Relaxed crystal structures

Tb4CuS3 (Cmmm), relaxed in r2SCAN:
{"group": "Cmmm", "cell": {"a": 7.988, "b": 11.217, "c": 3.887}, "sites": [["Tb", "4g", 0.2532, 0, 0], ["Tb", "4j", 0, 0.2505, 0.5], ["Cu", "2c", 0.5, 0, 0.5], ["S", "2d", 0, 0, 0.5], ["S", "4e", 0.25, 0.25, 0]]}

Tb4CuS3 (R-3m), relaxed in r2SCAN:
{"group": "R-3m", "cell": {"a": 3.902, "c": 39.678}, "sites": [["Cu", "3a", 0, 0, 0], ["Tb", "6c", 0, 0, 0.1249], ["Tb", "6c", 0, 0, 0.3766], ["S", "6c", 0, 0, 0.2479], ["S", "3b", 0, 0, 0.5]]}

NaCuTiS3 (Pnma), relaxed in r2SCANh:
{"group": "Pnma", "cell": {"a": 12.87, "b": 3.568, "c": 9.578}, "sites": [["Na", "4c", 0.2338, 0.25, 0.0413], ["Cu", "4c", 0.4883, 0.25, 0.5945], ["Ti", "4c", 0.0114, 0.25, 0.3256], ["S", "4c", 0.0944, 0.25, 0.565], ["S", "4c", 0.3668, 0.25, 0.7621], ["S", "4c", 0.401, 0.25, 0.3716]]}

Zr3CuS (Cmcm), relaxed in r2SCAN:
{"group": "Cmcm", "cell": {"a": 3.59, "b": 11.437, "c": 9.356}, "sites": [["Zr", "4c", 0, 0.0739, 0.25], ["Zr", "8f", 0, 0.3554, 0.0683], ["Cu", "4c", 0, 0.7498, 0.25], ["S", "4a", 0, 0, 0]]}

Ti3CuS (Cmcm), relaxed in r2SCAN:
{"group": "Cmcm", "cell": {"a": 3.415, "b": 10.391, "c": 8.767}, "sites": [["Ti", "4c", 0, 0.068, 0.25], ["Ti", "8f", 0, 0.3537, 0.0621], ["Cu", "4c", 0, 0.7516, 0.25], ["S", "4a", 0, 0, 0]]}
